Relaxed structures from a DFT study of Al(acac)3 adsorbed on bare Cu(111)

They can include metastable forms and reference structures, such as a clean host or a free molecule. Learned potentials proposed many of the starting structures, and made any amorphous part.

A slab (AlC15Cu108H21O6), relaxed in r2SCAN+rVV10 with the first 54 atoms held:
151
Lattice="13.0813 0 0 -6.5407 11.3288 0 0 0 30" pbc="T T F"
Cu 2.907 0 5
Cu 7.267 0 5
Cu 11.628 0 5
Cu 0.727 1.259 5
Cu 5.087 1.259 5
Cu 9.448 1.259 5
Cu -1.454 2.518 5
Cu 2.907 2.518 5
Cu 7.267 2.518 5
Cu 0.727 3.776 5
Cu 5.087 3.776 5
Cu 9.448 3.776 5
Cu -1.454 5.035 5
Cu 2.907 5.035 5
Cu 7.267 5.035 5
Cu -3.634 6.294 5
Cu 0.727 6.294 5
Cu 5.087 6.294 5
Cu -1.454 7.553 5
Cu 2.907 7.553 5
Cu 7.267 7.553 5
Cu -3.634 8.811 5
Cu 0.727 8.811 5
Cu 5.087 8.811 5
Cu -5.814 10.07 5
Cu -1.454 10.07 5
Cu 2.907 10.07 5
Cu 1.454 0 7.056
Cu 5.814 0 7.056
Cu 10.174 0 7.056
Cu -0.727 1.259 7.056
Cu 3.634 1.259 7.056
Cu 7.994 1.259 7.056
Cu 1.454 2.518 7.056
Cu 5.814 2.518 7.056
Cu 10.174 2.518 7.056
Cu -0.727 3.776 7.056
Cu 3.634 3.776 7.056
Cu 7.994 3.776 7.056
Cu -2.907 5.035 7.056
Cu 1.454 5.035 7.056
Cu 5.814 5.035 7.056
Cu -0.727 6.294 7.056
Cu 3.634 6.294 7.056
Cu 7.994 6.294 7.056
Cu -2.907 7.553 7.056
Cu 1.454 7.553 7.056
Cu 5.814 7.553 7.056
Cu -5.087 8.811 7.056
Cu -0.727 8.811 7.056
Cu 3.634 8.811 7.056
Cu -2.907 10.07 7.056
Cu 1.454 10.07 7.056
Cu 5.814 10.07 7.056
Cu 2.17 1.248 9.098
Cu 6.526 1.244 9.088
Cu 10.892 1.244 9.097
Cu -0.008 2.504 9.094
Cu 4.347 2.501 9.093
Cu 8.711 2.503 9.092
Cu 2.174 3.764 9.098
Cu 6.528 3.758 9.08
Cu 10.896 3.761 9.092
Cu -0.005 5.023 9.103
Cu 4.352 5.023 9.09
Cu 8.726 5.029 9.114
Cu -2.193 6.289 9.146
Cu 2.169 6.28 9.104
Cu 6.536 6.292 9.105
Cu -0.018 7.529 9.126
Cu 4.356 7.544 9.088
Cu 8.714 7.528 9.141
Cu -2.181 8.79 9.117
Cu 2.18 8.799 9.085
Cu 6.538 8.796 9.107
Cu -4.367 10.057 9.094
Cu -0.012 10.06 9.087
Cu 4.359 10.059 9.091
Cu -2.193 11.317 9.093
Cu 2.172 11.316 9.094
Cu 6.532 11.319 9.094
Cu 0.716 1.239 11.139
Cu 5.074 1.246 11.14
Cu 9.439 1.234 11.142
Cu 2.894 2.496 11.143
Cu 7.254 2.488 11.117
Cu 11.621 2.486 11.137
Cu 0.724 3.742 11.131
Cu 5.063 3.75 11.119
Cu 9.445 3.729 11.123
Cu -1.455 4.987 11.125
Cu 2.902 5.008 11.141
Cu 7.237 4.999 11.076
Cu 5.06 6.276 11.122
Cu 2.905 7.533 11.123
Cu -3.648 8.82 11.127
Cu 0.735 8.812 11.081
Cu 5.065 8.798 11.137
Cu -1.464 10.078 11.125
Cu 2.908 10.06 11.123
Cu 7.252 10.065 11.127
Cu -3.647 11.321 11.136
Cu 0.718 11.323 11.122
Cu 5.078 11.31 11.14
Cu 0.728 6.256 11.167
Cu 9.445 6.257 11.233
Cu 7.24 7.548 11.19
Cu -1.47 7.55 11.225
H 7.448 4.311 13.301
H 0.522 9.436 13.306
O 9.248 6.144 13.596
O -1.312 7.663 13.639
C 7.982 6.325 13.833
H 6.081 5.298 13.914
C -0.057 7.453 13.898
H 1.874 8.424 13.913
H -0.427 3.074 13.977
C 7.15 5.104 13.998
C 7.45 7.598 14.033
C 0.814 8.652 14.015
H -4.785 10.768 14.008
C 0.438 6.176 14.149
H 6.376 7.726 14.071
H 1.507 6.02 14.189
H 6.662 10.11 14.253
C -4.803 8.685 14.389
H 1.172 3.664 14.473
C -0.423 5.118 14.505
O -3.564 8.552 14.639
C -5.381 10.049 14.578
C 0.104 3.731 14.675
O -1.658 5.29 14.749
Al -2.598 6.923 14.796
H 7.378 4.725 15.003
H 0.624 9.061 15.016
H -5.302 10.329 15.633
H -0.12 3.375 15.684
O 9.337 6.259 16.154
O -1.537 7.686 16.174
C 9.179 6.664 17.349
C -1.855 7.983 17.368
H 7.086 6.356 17.491
H -0.798 9.806 17.596
C -3.028 7.545 17.989
H 8.058 5.028 18.102
C 7.984 6.117 18.066
H 0.111 8.378 18.064
C -0.876 8.843 18.107
H -3.227 7.84 19.009
H 7.886 6.508 19.077
H -1.16 9.006 19.144

A slab (AlC15Cu108H21O6), relaxed in r2SCAN+rVV10 with the first 54 atoms held:
151
Lattice="13.0813 0 0 -6.5407 11.3288 0 0 0 30" pbc="T T F"
Cu 2.907 0 5
Cu 7.267 0 5
Cu 11.628 0 5
Cu 0.727 1.259 5
Cu 5.087 1.259 5
Cu 9.448 1.259 5
Cu -1.454 2.518 5
Cu 2.907 2.518 5
Cu 7.267 2.518 5
Cu 0.727 3.776 5
Cu 5.087 3.776 5
Cu 9.448 3.776 5
Cu -1.454 5.035 5
Cu 2.907 5.035 5
Cu 7.267 5.035 5
Cu -3.634 6.294 5
Cu 0.727 6.294 5
Cu 5.087 6.294 5
Cu -1.454 7.553 5
Cu 2.907 7.553 5
Cu 7.267 7.553 5
Cu -3.634 8.811 5
Cu 0.727 8.811 5
Cu 5.087 8.811 5
Cu -5.814 10.07 5
Cu -1.454 10.07 5
Cu 2.907 10.07 5
Cu 1.454 0 7.056
Cu 5.814 0 7.056
Cu 10.174 0 7.056
Cu -0.727 1.259 7.056
Cu 3.634 1.259 7.056
Cu 7.994 1.259 7.056
Cu 1.454 2.518 7.056
Cu 5.814 2.518 7.056
Cu 10.174 2.518 7.056
Cu -0.727 3.776 7.056
Cu 3.634 3.776 7.056
Cu 7.994 3.776 7.056
Cu -2.907 5.035 7.056
Cu 1.454 5.035 7.056
Cu 5.814 5.035 7.056
Cu -0.727 6.294 7.056
Cu 3.634 6.294 7.056
Cu 7.994 6.294 7.056
Cu -2.907 7.553 7.056
Cu 1.454 7.553 7.056
Cu 5.814 7.553 7.056
Cu -5.087 8.811 7.056
Cu -0.727 8.811 7.056
Cu 3.634 8.811 7.056
Cu -2.907 10.07 7.056
Cu 1.454 10.07 7.056
Cu 5.814 10.07 7.056
Cu 6.535 1.246 9.09
Cu 10.89 1.24 9.084
Cu 2.176 1.252 9.089
Cu -0.003 2.506 9.087
Cu 4.354 2.511 9.094
Cu 8.715 2.507 9.104
Cu 2.177 3.767 9.094
Cu 6.534 3.761 9.098
Cu 10.89 3.777 9.126
Cu -0.018 5.021 9.115
Cu 4.356 5.024 9.098
Cu 8.713 5.019 9.103
Cu -2.178 6.281 9.145
Cu 2.172 6.281 9.094
Cu 6.533 6.282 9.095
Cu -0.017 7.544 9.137
Cu 4.356 7.539 9.095
Cu 8.711 7.538 9.093
Cu -2.187 8.784 9.113
Cu 2.171 8.795 9.104
Cu 6.533 8.8 9.098
Cu -4.368 10.058 9.094
Cu 0 10.05 9.102
Cu 4.352 10.051 9.091
Cu -2.19 11.322 9.082
Cu 2.175 11.311 9.087
Cu 6.534 11.315 9.094
Cu 0.725 1.23 11.122
Cu 9.432 1.231 11.122
Cu 5.077 1.253 11.12
Cu 2.902 2.496 11.139
Cu 7.248 2.495 11.14
Cu 11.624 2.472 11.082
Cu 0.737 3.744 11.123
Cu 5.076 3.758 11.143
Cu 2.906 5.011 11.136
Cu 7.241 5.015 11.133
Cu 0.74 6.266 11.127
Cu 5.076 6.273 11.14
Cu 9.41 6.279 11.126
Cu 2.909 7.529 11.129
Cu 7.245 7.534 11.137
Cu -3.669 8.797 11.124
Cu 5.075 8.788 11.14
Cu -1.468 10.074 11.081
Cu 2.906 10.055 11.137
Cu 7.251 10.05 11.141
Cu -3.651 11.315 11.12
Cu 0.726 11.321 11.122
Cu 5.077 11.294 11.122
Cu 9.415 3.756 11.166
Cu -1.447 5.013 11.222
Cu -1.479 7.536 11.232
Cu 0.738 8.798 11.175
H -0.839 2.328 13.309
H -2.095 10.224 13.309
O -1.457 7.751 13.637
O -1.434 4.802 13.661
H 10.686 1.67 13.913
C 10.828 3.828 13.912
C -0.651 8.74 13.881
H -0.548 10.899 13.919
C 11.42 2.468 14.02
C -1.267 10.086 14.015
H 2.982 6.162 14.09
H 7.25 6.432 14.078
C 0.71 8.543 14.104
H 1.372 9.398 14.137
H 8.8 3.202 14.193
C 9.476 4.046 14.16
H 3.271 7.908 14.272
H 6.933 4.709 14.383
C 8.997 5.324 14.513
C 1.216 7.272 14.45
C 2.684 7.064 14.631
C 7.533 5.566 14.685
O 0.465 6.276 14.691
O -3.313 6.303 14.758
Al -1.429 6.282 14.825
H -1.212 2.417 15.02
H -1.716 10.109 15.016
H 7.327 5.822 15.727
H 2.894 6.889 15.691
O -1.33 4.973 16.198
O -1.435 7.601 16.19
C -0.956 5.089 17.408
C -1.053 7.523 17.401
H -0.208 9.457 17.606
H 0.079 3.256 17.655
C -0.767 6.317 18.046
H -1.627 3.185 18.066
C -0.731 3.804 18.144
C -0.934 8.827 18.127
H -1.893 9.347 18.086
H -0.449 6.333 19.078
H -0.481 3.959 19.191
H -0.629 8.704 19.164

A slab (AlC15Cu108H21O6), relaxed in r2SCAN+rVV10 with the first 54 atoms held:
151
Lattice="13.0813 0 0 -6.5407 11.3288 0 0 0 30" pbc="T T F"
Cu 2.907 0 5
Cu 7.267 0 5
Cu 11.628 0 5
Cu 0.727 1.259 5
Cu 5.087 1.259 5
Cu 9.448 1.259 5
Cu -1.454 2.518 5
Cu 2.907 2.518 5
Cu 7.267 2.518 5
Cu 0.727 3.776 5
Cu 5.087 3.776 5
Cu 9.448 3.776 5
Cu -1.454 5.035 5
Cu 2.907 5.035 5
Cu 7.267 5.035 5
Cu -3.634 6.294 5
Cu 0.727 6.294 5
Cu 5.087 6.294 5
Cu -1.454 7.553 5
Cu 2.907 7.553 5
Cu 7.267 7.553 5
Cu -3.634 8.811 5
Cu 0.727 8.811 5
Cu 5.087 8.811 5
Cu -5.814 10.07 5
Cu -1.454 10.07 5
Cu 2.907 10.07 5
Cu 1.454 0 7.056
Cu 5.814 0 7.056
Cu 10.174 0 7.056
Cu -0.727 1.259 7.056
Cu 3.634 1.259 7.056
Cu 7.994 1.259 7.056
Cu 1.454 2.518 7.056
Cu 5.814 2.518 7.056
Cu 10.174 2.518 7.056
Cu -0.727 3.776 7.056
Cu 3.634 3.776 7.056
Cu 7.994 3.776 7.056
Cu -2.907 5.035 7.056
Cu 1.454 5.035 7.056
Cu 5.814 5.035 7.056
Cu -0.727 6.294 7.056
Cu 3.634 6.294 7.056
Cu 7.994 6.294 7.056
Cu -2.907 7.553 7.056
Cu 1.454 7.553 7.056
Cu 5.814 7.553 7.056
Cu -5.087 8.811 7.056
Cu -0.727 8.811 7.056
Cu 3.634 8.811 7.056
Cu -2.907 10.07 7.056
Cu 1.454 10.07 7.056
Cu 5.814 10.07 7.056
Cu 2.167 1.242 9.093
Cu 6.531 1.244 9.093
Cu 10.892 1.245 9.094
Cu -0.006 2.506 9.097
Cu 4.348 2.499 9.081
Cu 8.715 2.502 9.092
Cu 2.172 3.765 9.09
Cu 6.546 3.77 9.113
Cu 10.896 3.765 9.104
Cu -0.012 5.022 9.105
Cu 4.356 5.033 9.104
Cu 8.709 5.031 9.146
Cu -2.198 6.27 9.128
Cu 2.176 6.286 9.088
Cu 6.534 6.27 9.138
Cu 0 7.541 9.084
Cu 4.358 7.539 9.106
Cu 8.721 7.531 9.117
Cu -2.192 8.802 9.086
Cu 2.179 8.801 9.091
Cu 6.534 8.799 9.093
Cu -4.373 10.059 9.093
Cu -0.008 10.058 9.094
Cu 4.352 10.061 9.094
Cu -2.195 11.315 9.088
Cu 2.171 11.315 9.097
Cu 6.53 11.318 9.097
Cu 0.714 1.238 11.143
Cu 5.074 1.231 11.119
Cu 9.44 1.228 11.137
Cu 2.884 2.492 11.12
Cu 7.263 2.472 11.124
Cu 11.625 2.483 11.129
Cu 0.723 3.75 11.139
Cu 5.058 3.742 11.078
Cu 9.444 3.729 11.124
Cu 2.881 5.019 11.121
Cu 0.726 6.275 11.122
Cu 2.886 7.54 11.137
Cu -1.444 7.555 11.079
Cu 7.252 7.561 11.126
Cu -3.645 8.82 11.124
Cu 0.729 8.802 11.122
Cu 5.071 8.806 11.128
Cu -1.462 10.066 11.121
Cu 2.898 10.053 11.141
Cu 7.254 10.063 11.136
Cu -3.647 11.317 11.14
Cu 0.718 11.305 11.142
Cu 5.076 11.31 11.138
Cu -1.452 4.998 11.174
Cu 7.263 5 11.228
Cu 5.061 6.291 11.182
Cu 9.429 6.293 11.228
H 5.242 3.107 13.311
H -1.65 8.192 13.294
O 7.071 4.898 13.618
O -3.479 6.403 13.612
H 3.885 4.126 13.896
C 5.81 5.108 13.855
C -2.221 6.2 13.866
H -0.299 7.189 13.916
H 10.468 1.785 14.021
C 4.947 3.907 14.002
C -1.363 7.406 14.003
H 6.236 9.531 14.031
H -0.644 4.775 14.136
C -1.715 4.923 14.097
C 5.309 6.39 14.067
H 4.238 6.543 14.102
H -0.976 2.401 14.337
H 4.585 8.92 14.283
C 6.162 7.455 14.429
C 10.514 3.854 14.45
C 11.059 2.476 14.63
C 5.621 8.835 14.609
O 9.277 4.014 14.695
O 7.396 7.291 14.687
Al 8.334 5.657 14.793
H 5.142 3.525 15.012
H -1.575 7.809 15.002
H 10.936 2.171 15.673
H 5.71 9.123 15.66
O 7.227 4.946 16.163
O -3.626 6.346 16.16
C 7.47 4.746 17.394
C 9.538 6.032 17.389
H -1.451 6.283 17.633
H 6.368 2.96 17.696
H 5.464 4.432 18.009
C 8.609 5.224 18.047
C 6.438 3.957 18.139
C -2.371 6.606 18.125
H -2.405 7.695 18.054
H 8.746 5.008 19.096
H 6.664 3.866 19.199
H -2.347 6.31 19.172

A slab (AlC15Cu108H21O6), relaxed in r2SCAN+rVV10 with the first 54 atoms held:
151
Lattice="13.0813 0 0 -6.5407 11.3288 0 0 0 30" pbc="T T F"
Cu 2.907 0 5
Cu 7.267 0 5
Cu 11.628 0 5
Cu 0.727 1.259 5
Cu 5.087 1.259 5
Cu 9.448 1.259 5
Cu -1.454 2.518 5
Cu 2.907 2.518 5
Cu 7.267 2.518 5
Cu 0.727 3.776 5
Cu 5.087 3.776 5
Cu 9.448 3.776 5
Cu -1.454 5.035 5
Cu 2.907 5.035 5
Cu 7.267 5.035 5
Cu -3.634 6.294 5
Cu 0.727 6.294 5
Cu 5.087 6.294 5
Cu -1.454 7.553 5
Cu 2.907 7.553 5
Cu 7.267 7.553 5
Cu -3.634 8.811 5
Cu 0.727 8.811 5
Cu 5.087 8.811 5
Cu -5.814 10.07 5
Cu -1.454 10.07 5
Cu 2.907 10.07 5
Cu 1.454 0 7.056
Cu 5.814 0 7.056
Cu 10.174 0 7.056
Cu -0.727 1.259 7.056
Cu 3.634 1.259 7.056
Cu 7.994 1.259 7.056
Cu 1.454 2.518 7.056
Cu 5.814 2.518 7.056
Cu 10.174 2.518 7.056
Cu -0.727 3.776 7.056
Cu 3.634 3.776 7.056
Cu 7.994 3.776 7.056
Cu -2.907 5.035 7.056
Cu 1.454 5.035 7.056
Cu 5.814 5.035 7.056
Cu -0.727 6.294 7.056
Cu 3.634 6.294 7.056
Cu 7.994 6.294 7.056
Cu -2.907 7.553 7.056
Cu 1.454 7.553 7.056
Cu 5.814 7.553 7.056
Cu -5.087 8.811 7.056
Cu -0.727 8.811 7.056
Cu 3.634 8.811 7.056
Cu -2.907 10.07 7.056
Cu 1.454 10.07 7.056
Cu 5.814 10.07 7.056
Cu 2.172 1.25 9.098
Cu 6.535 1.244 9.1
Cu 10.892 1.24 9.107
Cu -0.011 2.51 9.1
Cu 4.356 2.505 9.1
Cu 8.711 2.501 9.097
Cu 2.175 3.764 9.1
Cu 6.533 3.761 9.1
Cu 10.89 3.763 9.101
Cu -0.006 5.028 9.118
Cu 4.356 5.022 9.098
Cu 8.709 5.017 9.096
Cu -2.187 6.277 9.099
Cu 2.172 6.281 9.11
Cu 6.532 6.278 9.099
Cu 0.001 7.535 9.106
Cu 4.353 7.537 9.097
Cu 8.711 7.54 9.092
Cu -2.187 8.802 9.089
Cu 2.176 8.797 9.097
Cu 6.529 8.794 9.093
Cu -4.369 10.06 9.088
Cu -0.005 10.056 9.096
Cu 4.353 10.058 9.108
Cu -2.183 11.318 9.093
Cu 2.172 11.312 9.1
Cu 6.526 11.32 9.109
Cu 5.078 1.237 11.142
Cu 9.425 1.237 11.135
Cu 0.72 1.251 11.127
Cu 2.908 2.5 11.142
Cu 7.251 2.495 11.141
Cu 11.607 2.496 11.129
Cu 0.729 3.755 11.134
Cu 5.08 3.756 11.142
Cu 9.423 3.751 11.14
Cu -1.471 4.999 11.141
Cu 2.906 5.014 11.137
Cu 7.251 5.014 11.142
Cu 5.077 6.274 11.141
Cu 9.424 6.272 11.115
Cu -1.464 7.541 11.104
Cu 2.902 7.538 11.142
Cu 7.253 7.531 11.137
Cu -3.647 8.792 11.119
Cu 0.72 8.798 11.137
Cu 5.075 8.786 11.139
Cu 2.891 10.046 11.143
Cu 7.254 10.042 11.109
Cu -1.463 10.052 11.135
Cu -3.637 11.309 11.115
Cu 0.713 11.307 11.143
Cu 0.727 6.277 11.188
Cu 5.065 11.307 11.175
H -2.655 6.495 13.514
H -4.705 11.27 13.519
H -1.436 7.788 13.77
H 7.194 9.96 13.848
O -1.097 4.545 13.946
H 8.658 1.399 14.037
O 0.26 1.871 13.981
C -0.099 0.647 14.109
H 3.588 4.883 14.087
C -0.716 5.764 14.061
C -1.784 6.805 14.094
C -5.55 10.957 14.137
C 0.625 6.12 14.233
H 0.912 7.161 14.165
H 4.848 10.545 14.242
C 11.651 0.265 14.294
H 3.209 6.574 14.465
H 2.537 11.073 14.52
C 10.667 1.2 14.66
C 1.576 5.174 14.66
C 9.231 0.797 14.751
C 3.022 5.541 14.754
O 10.933 2.408 14.956
O 1.269 3.994 15.016
Al -0.44 3.21 15.111
H -2.1 6.878 15.142
H -5.194 10.921 15.174
H 8.845 1.03 15.746
H 3.385 5.355 15.767
O 0.087 2.031 16.508
O -1.072 4.389 16.464
C -0.364 1.94 17.692
C -1.431 4.128 17.655
H -3.111 5.408 17.826
H 6.189 11.158 17.886
C -1.153 2.92 18.299
H -1.592 6.136 18.324
C 0.018 0.697 18.438
C -2.179 5.216 18.363
H 1.106 0.618 18.463
H -1.494 2.771 19.313
H -2.402 4.967 19.398
H -0.375 0.679 19.452

The free adsorbate (AlC15H21O6), relaxed in r2SCAN+rVV10:
43
AlC15H21O6
Al 0.023 -0.017 -0.023
C 2.852 -3.102 -0.051
C 2.202 -1.809 -0.443
O 1.117 -1.535 0.158
C 2.789 -0.994 -1.416
C 2.224 0.219 -1.822
C 2.893 1.048 -2.877
O 1.145 0.697 -1.351
H 3.049 -3.089 1.023
H 3.779 -3.285 -0.59
H 2.153 -3.92 -0.235
H 3.713 -1.315 -1.874
H 2.196 1.202 -3.703
H 3.118 2.033 -2.464
H 3.807 0.591 -3.251
C -2.79 3 -0.751
C -2.11 1.671 -0.89
O -1.075 1.505 -0.173
C -2.618 0.71 -1.77
C -2.016 -0.539 -1.949
C -2.596 -1.522 -2.922
O -0.975 -0.926 -1.333
H -2.081 3.789 -1.009
H -3.674 3.086 -1.378
H -3.066 3.151 0.294
H -3.504 0.946 -2.342
H -3.476 -1.138 -3.431
H -1.834 -1.788 -3.656
H -2.854 -2.439 -2.387
C -2.21 -1.192 3.321
C -1.124 -0.509 2.545
O -1.126 -0.72 1.293
C -0.19 0.296 3.205
C 0.85 0.947 2.533
C 1.834 1.782 3.297
O 1.039 0.885 1.279
H -2.133 -2.27 3.164
H -2.165 -0.975 4.385
H -3.179 -0.883 2.925
H -0.269 0.412 4.276
H 1.634 1.791 4.366
H 1.806 2.803 2.911
H 2.84 1.402 3.115

A slab (AlC15Cu108H21O6), relaxed in rev-vdW-DF2 with the first 54 atoms held:
151
Lattice="13.2553 0 0 -6.6277 11.4794 0 0 0 30.399" pbc="T T F"
Cu 2.946 0 5.066
Cu 7.364 0 5.066
Cu 11.783 0 5.066
Cu 0.737 1.276 5.066
Cu 5.155 1.276 5.066
Cu 9.574 1.276 5.066
Cu -1.473 2.551 5.066
Cu 2.946 2.551 5.066
Cu 7.364 2.551 5.066
Cu 0.737 3.826 5.066
Cu 5.155 3.826 5.066
Cu 9.574 3.826 5.066
Cu -1.473 5.102 5.066
Cu 2.946 5.102 5.066
Cu 7.364 5.102 5.066
Cu -3.682 6.378 5.066
Cu 0.737 6.378 5.066
Cu 5.155 6.378 5.066
Cu -1.473 7.654 5.066
Cu 2.946 7.654 5.066
Cu 7.364 7.654 5.066
Cu -3.682 8.928 5.066
Cu 0.737 8.928 5.066
Cu 5.155 8.928 5.066
Cu -5.891 10.204 5.066
Cu -1.473 10.204 5.066
Cu 2.946 10.204 5.066
Cu 1.473 0 7.15
Cu 5.891 0 7.15
Cu 10.309 0 7.15
Cu -0.737 1.276 7.15
Cu 3.682 1.276 7.15
Cu 8.1 1.276 7.15
Cu 1.473 2.551 7.15
Cu 5.891 2.551 7.15
Cu 10.309 2.551 7.15
Cu -0.737 3.826 7.15
Cu 3.682 3.826 7.15
Cu 8.1 3.826 7.15
Cu -2.946 5.102 7.15
Cu 1.473 5.102 7.15
Cu 5.891 5.102 7.15
Cu -0.737 6.378 7.15
Cu 3.682 6.378 7.15
Cu 8.1 6.378 7.15
Cu -2.946 7.654 7.15
Cu 1.473 7.654 7.15
Cu 5.891 7.654 7.15
Cu -5.155 8.928 7.15
Cu -0.737 8.928 7.15
Cu 3.682 8.928 7.15
Cu -2.946 10.204 7.15
Cu 1.473 10.204 7.15
Cu 5.891 10.204 7.15
Cu 2.197 1.258 9.22
Cu 6.612 1.258 9.212
Cu 11.036 1.258 9.22
Cu -0.01 2.532 9.218
Cu 4.403 2.53 9.215
Cu 8.827 2.533 9.217
Cu 2.199 3.809 9.22
Cu 6.613 3.805 9.206
Cu 11.038 3.807 9.218
Cu -0.009 5.083 9.222
Cu 4.406 5.086 9.213
Cu 8.834 5.086 9.221
Cu -2.22 6.36 9.235
Cu 2.196 6.359 9.222
Cu 6.617 6.367 9.219
Cu -0.015 7.628 9.227
Cu 4.409 7.639 9.212
Cu 8.827 7.632 9.237
Cu -2.219 8.908 9.226
Cu 2.203 8.912 9.209
Cu 6.619 8.912 9.223
Cu -4.429 10.186 9.219
Cu -0.014 10.189 9.21
Cu 4.412 10.188 9.215
Cu -2.224 11.463 9.217
Cu 2.199 11.463 9.216
Cu 6.617 11.464 9.218
Cu 7.342 5.067 11.238
Cu 0.725 8.909 11.243
Cu 0.72 1.248 11.293
Cu 9.559 1.247 11.292
Cu 5.137 1.25 11.29
Cu 2.927 2.523 11.294
Cu 7.346 2.518 11.274
Cu 11.769 2.519 11.292
Cu 0.723 3.793 11.289
Cu 5.13 3.796 11.273
Cu 9.562 3.789 11.283
Cu -1.485 5.065 11.289
Cu 2.93 5.073 11.293
Cu 0.722 6.341 11.304
Cu 9.562 6.345 11.32
Cu 5.13 6.353 11.276
Cu -1.496 7.63 11.315
Cu 2.934 7.625 11.278
Cu 7.343 7.635 11.311
Cu -3.701 8.912 11.29
Cu 5.135 8.903 11.291
Cu -1.492 10.187 11.283
Cu 2.936 10.181 11.277
Cu 7.346 10.183 11.286
Cu -3.701 11.457 11.292
Cu 0.721 11.459 11.276
Cu 5.14 11.453 11.293
H 7.561 4.481 13.562
H 0.43 9.455 13.572
H 6.146 5.457 14.121
H 1.826 8.454 14.135
O 9.356 6.197 14.233
C 7.201 5.213 14.306
O -1.399 7.794 14.272
C 0.78 8.728 14.326
H -4.949 10.797 14.326
H -0.433 3.195 14.396
C 8.089 6.415 14.352
C -0.138 7.549 14.401
H 6.475 7.832 14.52
H 1.442 6.1 14.601
C 7.554 7.689 14.583
C 0.367 6.269 14.661
H 6.72 10.187 14.875
H 1.144 3.761 15.01
C -4.888 8.775 14.975
C -0.473 5.209 15.065
C -5.456 10.16 15.071
C 0.06 3.81 15.168
H 7.292 4.718 15.29
O -3.654 8.644 15.284
H 0.714 9.242 15.302
O -1.704 5.373 15.371
Al -2.671 7.008 15.427
H -0.205 3.378 16.144
H -5.238 10.587 16.061
O 9.424 6.327 16.792
O -1.591 7.76 16.82
C 9.305 6.683 18.015
C -1.88 7.995 18.043
H 7.196 6.435 18.22
H -0.8 9.81 18.334
H 8.148 5.023 18.697
C 8.114 6.122 18.741
C -3.043 7.525 18.673
H 0.115 8.345 18.72
C -0.876 8.817 18.802
H -3.215 7.775 19.718
H 8.066 6.445 19.788
H -1.14 8.934 19.86
